Relaxed structures from a DFT study of CoCp2 adsorbed on a free monolayer of h-BN

They can include metastable forms and reference structures, such as a clean host or a free molecule. Learned potentials proposed many of the starting structures, and made any amorphous part.

A slab (B25C10CoH10N25, net moment 1 μB), relaxed in r2SCAN+rVV10 with the first atom held:
71
Lattice="12.5026 0 0 -6.2513 10.8276 0 0 0 21" pbc="T T F"
B 0 1.444 5.028
N 1.248 0.723 4.996
N 3.748 0.723 5.034
N 11.25 0.723 5.043
B 2.496 1.444 5.023
N -0.002 2.889 5.027
N 2.498 2.889 5.031
B 1.248 3.609 5.039
N -3.752 9.385 5.028
N 6.249 9.385 5.042
B -5.003 10.109 5.03
B -2.504 10.107 5.041
N 6.249 0.723 5.075
N 8.75 0.723 5.079
B 4.997 1.444 5.058
B 7.499 1.445 5.08
B 10.002 1.444 5.064
N 4.999 2.888 5.068
N 7.499 2.889 5.083
N 10 2.889 5.069
B -1.251 3.61 5.053
B 3.747 3.609 5.056
B 6.249 3.61 5.078
B 8.75 3.61 5.078
N -1.252 5.054 5.068
N 1.248 5.054 5.064
N 3.749 5.054 5.073
N 6.249 5.054 5.082
N 8.75 5.054 5.079
B -2.502 5.776 5.073
B -0.002 5.776 5.069
B 2.498 5.776 5.073
B 4.999 5.776 5.079
B 7.499 5.776 5.078
N -2.503 7.22 5.069
N -0.002 7.22 5.077
N 2.498 7.22 5.083
N 4.999 7.22 5.078
N 7.499 7.22 5.07
B -3.753 7.943 5.055
B -1.253 7.942 5.07
B 1.248 7.941 5.081
B 3.749 7.942 5.08
B 6.249 7.943 5.063
N -1.253 9.385 5.066
N 1.248 9.385 5.083
N 3.749 9.385 5.078
B -0.003 10.107 5.074
B 2.499 10.107 5.08
B 5 10.108 5.054
C 0.351 1.53 8.219
H -0.424 2.28 8.229
H -4.651 9.228 8.226
C -4.825 10.293 8.216
C 0.154 0.113 8.283
H 3.478 0.33 8.287
C 2.408 0.478 8.264
C 1.741 1.757 8.257
H 2.232 2.719 8.278
H 5.447 10.441 8.303
Co 1.212 0.668 9.949
C 0.152 0.113 11.616
H 3.474 0.333 11.612
C 2.405 0.48 11.636
C 1.737 1.759 11.642
H 2.226 2.72 11.619
H 5.447 10.442 11.586
C 0.348 1.53 11.679
H -0.427 2.28 11.663
H -4.651 9.231 11.667
C -4.826 10.295 11.682

A slab (B25C10CoH10N25, net moment 1 μB), relaxed in r2SCAN+rVV10 with the first atom held:
71
Lattice="12.5026 0 0 -6.2513 10.8276 0 0 0 21" pbc="T T F"
B 0 1.444 5.028
N 1.251 0.721 5.05
N 6.252 0.721 5.045
N 8.752 0.721 5.017
N 11.253 0.721 5.025
B 5.002 1.443 5.048
B 7.503 1.444 5.019
B 10.003 1.446 5.009
N 0.001 2.886 5.012
N 2.501 2.886 5.05
N 5.002 2.886 5.046
N 7.501 2.886 5.002
N 10.003 2.887 4.975
B -1.251 3.607 5.007
B 1.25 3.608 5.035
B 6.254 3.607 5.029
B 8.754 3.607 5.001
N -1.249 5.052 5.012
N 1.251 5.052 5.046
N 6.252 5.052 5.044
N 8.753 5.052 5.009
B -2.5 5.772 5.022
B -0.001 5.773 5.037
B 7.504 5.773 5.034
N -2.5 7.217 5.048
B 2.501 10.107 5.042
B 5.002 10.107 5.045
N 3.752 0.721 5.057
B 2.501 1.443 5.051
B 3.752 3.608 5.051
N 3.752 5.052 5.057
B 2.501 5.774 5.056
B 5.002 5.774 5.055
N 0.001 7.218 5.053
N 2.501 7.218 5.061
N 5.002 7.218 5.061
N 7.502 7.218 5.052
B -3.75 7.939 5.053
B -1.25 7.939 5.053
B 1.251 7.94 5.057
B 3.752 7.94 5.059
B 6.252 7.94 5.058
N -3.75 9.383 5.061
N -1.249 9.383 5.06
N 1.251 9.383 5.055
N 3.752 9.383 5.053
N 6.252 9.383 5.058
B -5 10.105 5.056
B -2.5 10.105 5.059
B 0.001 10.105 5.053
H 8.242 1.434 8.238
C 9.024 2.178 8.221
C -1.367 3.149 8.209
H -0.297 3.282 8.237
C 8.852 3.572 8.18
H 7.912 4.103 8.159
C -2.345 4.177 8.229
H -2.148 5.239 8.226
C 10.437 1.915 8.296
H 10.889 0.936 8.355
Co 9.889 3.046 9.927
H 7.882 4.265 11.543
H -2.14 5.316 11.517
H 10.75 1 11.648
H 8.121 1.589 11.634
C 10.331 1.995 11.638
C 8.927 2.306 11.647
C 8.802 3.705 11.597
C -2.373 4.263 11.57
C -1.434 3.208 11.684
H -0.36 3.304 11.688

A slab (B25C10CoH10N25, net moment 1 μB), relaxed in r2SCAN+rVV10 with the first atom held:
71
Lattice="12.5026 0 0 -6.2513 10.8276 0 0 0 21" pbc="T T F"
B 0 1.444 5.028
N 1.25 0.722 5.002
N 3.75 0.722 5.002
N 11.253 0.722 5.047
B 2.5 1.443 5.009
B 5.001 1.444 5.038
N 0 2.887 5.045
N 2.5 2.887 5.037
B 1.25 3.609 5.048
N -2.501 7.218 5.042
N 7.502 7.219 5.043
B -3.75 7.94 5.023
B -1.25 7.94 5.045
B 6.25 7.94 5.042
N -3.751 9.383 4.997
N -1.251 9.384 5.035
N 6.252 9.384 5.022
B -5.001 10.105 5.005
B -2.502 10.106 5.007
B 0.001 10.106 5.049
B 5.001 10.105 5.043
N 6.251 0.722 5.052
N 8.752 0.722 5.068
B 7.501 1.444 5.066
B 10.001 1.444 5.063
N 5.001 2.887 5.052
N 7.501 2.887 5.07
N 10.002 2.887 5.066
B -1.251 3.609 5.06
B 3.752 3.609 5.051
B 6.251 3.609 5.066
B 8.751 3.609 5.069
N -1.25 5.053 5.063
N 1.25 5.053 5.062
N 3.751 5.053 5.064
N 6.251 5.053 5.067
N 8.752 5.053 5.065
B -2.501 5.774 5.058
B 0 5.775 5.062
B 2.501 5.775 5.065
B 5.001 5.775 5.065
B 7.501 5.774 5.06
N 0 7.218 5.061
N 2.5 7.218 5.068
N 5.001 7.218 5.058
B 1.251 7.94 5.064
B 3.751 7.94 5.063
N 1.25 9.384 5.062
N 3.751 9.384 5.059
B 2.501 10.106 5.065
H 0.109 0.079 7.609
H 3.023 1.9 7.616
H -4.719 8.616 7.597
H -1.799 10.437 7.594
C 4.117 0.155 8.462
C 3.373 1.348 8.474
C -5.064 9.156 8.465
C -5.806 10.35 8.471
Co -3.967 10.659 9.447
C 3.101 1.678 9.848
C -4.786 8.808 9.834
C -1.943 10.574 9.829
C -5.985 10.745 9.843
H -1.422 9.683 10.146
H -0.249 0.806 10.174
H 2.532 2.532 10.183
H -4.217 7.948 10.154
C 3.757 0.736 10.683
C -5.432 9.742 10.682
H 3.739 0.714 11.761
H -5.408 9.752 11.76

A slab (B25C10CoH10N25, net moment 1 μB), relaxed in r2SCAN+rVV10 with the first atom held:
71
Lattice="12.5026 0 0 -6.2513 10.8276 0 0 0 21" pbc="T T F"
B 0 1.444 5.028
N 1.25 0.722 5.034
N 3.751 0.722 5.037
N 6.251 0.723 5.02
N 8.752 0.722 5.009
N 11.252 0.722 5.023
B 2.501 1.444 5.035
B 5.001 1.444 5.033
B 7.501 1.444 5.022
B 10.002 1.444 5.02
N 0 2.888 5.025
N 2.5 2.888 5.026
N 5.001 2.888 5.033
N 7.501 2.888 5.033
N 10.002 2.888 5.029
B -1.251 3.609 5.027
B 1.25 3.609 5.018
B 3.751 3.609 5.025
B 6.251 3.609 5.034
B 8.751 3.609 5.034
N -1.25 5.053 5.027
N 1.25 5.053 5.003
N 3.751 5.053 5.009
N 6.251 5.053 5.033
N 8.752 5.053 5.039
B -2.501 5.775 5.035
B 0 5.775 5.013
B 2.501 5.775 4.999
B 5.001 5.774 5.02
B 7.501 5.775 5.038
N -2.501 7.219 5.037
N 0 7.219 5.016
N 2.501 7.219 4.99
N 5 7.219 5.019
N 7.501 7.219 5.039
B -3.751 7.941 5.04
B -1.251 7.941 5.026
B 1.251 7.941 5
B 3.75 7.941 5
B 6.251 7.941 5.03
N -3.751 9.384 5.042
N -1.25 9.384 5.029
N 1.25 9.384 4.989
N 3.75 9.385 5.001
N 6.251 9.384 5.031
B -5.001 10.107 5.037
B -2.501 10.107 5.038
B 0 10.107 5.012
B 2.499 10.107 4.993
B 5.001 10.106 5.018
H 1.52 5.774 7.603
H 3.954 6.936 7.597
H 0.095 8.884 7.581
H 2.547 10.01 7.628
C 2.113 6.035 8.466
C 3.378 6.648 8.463
C 0.66 9.167 8.456
C 1.941 9.746 8.481
Co 2.022 7.898 9.453
C 1.702 5.906 9.837
C 3.77 6.862 9.835
C 0.278 8.918 9.818
C 2.333 9.901 9.86
H -0.644 8.452 10.132
H 0.76 5.497 10.17
H 4.693 7.324 10.154
H 3.271 10.314 10.199
C 2.769 6.33 10.679
C 1.272 9.46 10.682
H 2.763 6.347 11.757
H 1.262 9.435 11.76

A slab (B25C10CoH10N25, net moment 1 μB), relaxed in r2SCAN+rVV10 with the first atom held:
71
Lattice="12.5026 0 0 -6.2513 10.8276 0 0 0 21" pbc="T T F"
B 0 1.444 5.028
N 1.25 0.722 5.011
N 3.751 0.722 4.972
N 6.252 0.722 4.974
N 8.751 0.722 5.018
N 11.252 0.722 5.033
B 2.5 1.444 4.998
B 5.001 1.443 4.979
B 7.502 1.444 4.998
B 10.002 1.444 5.03
N 0 2.887 5.032
N 2.501 2.887 5.011
N 5 2.887 5.004
N 7.501 2.888 5.014
N 10.002 2.887 5.033
B -1.25 3.609 5.035
B 1.25 3.609 5.029
B 3.75 3.61 5.013
B 6.251 3.61 5.016
B 8.752 3.609 5.028
N -1.251 5.053 5.034
N 1.25 5.053 5.034
N 3.75 5.053 5.029
N 6.251 5.053 5.029
N 8.752 5.053 5.032
B -2.501 5.774 5.029
B 0 5.774 5.032
B 2.5 5.775 5.034
B 5 5.775 5.032
B 7.501 5.775 5.031
N -2.501 7.219 5.016
N -0.001 7.219 5.021
N 2.5 7.219 5.034
N 5.001 7.219 5.037
N 7.501 7.219 5.029
B -3.751 7.94 5.016
B -1.251 7.94 5.001
B 1.25 7.941 5.022
B 3.75 7.941 5.036
B 6.251 7.941 5.032
N -3.751 9.384 5.003
N -1.25 9.384 4.976
N 1.25 9.384 5.006
N 3.75 9.384 5.033
N 6.251 9.384 5.028
B -5.002 10.107 5.012
B -2.5 10.106 4.98
B 0 10.106 4.981
B 2.5 10.106 5.021
B 5 10.106 5.033
H 4.072 2.028 7.541
H 7.041 0.38 7.607
H -3.447 10.467 7.552
H -0.521 8.85 7.655
C 3.071 0.215 8.426
C 3.74 1.494 8.418
C -0.217 9.416 8.523
C 0.49 10.674 8.495
Co 4.877 0.051 9.425
C 6.939 0.262 9.823
C 3.912 1.901 9.752
C -3.462 10.692 9.766
C -0.411 9.039 9.871
H 7.406 1.179 10.146
H 4.41 2.796 10.09
H -3.944 9.789 10.103
H -0.92 8.156 10.223
C 3.391 0.859 10.59
C 0.064 10.116 10.674
H 3.402 0.86 11.67
H 0.017 10.166 11.752
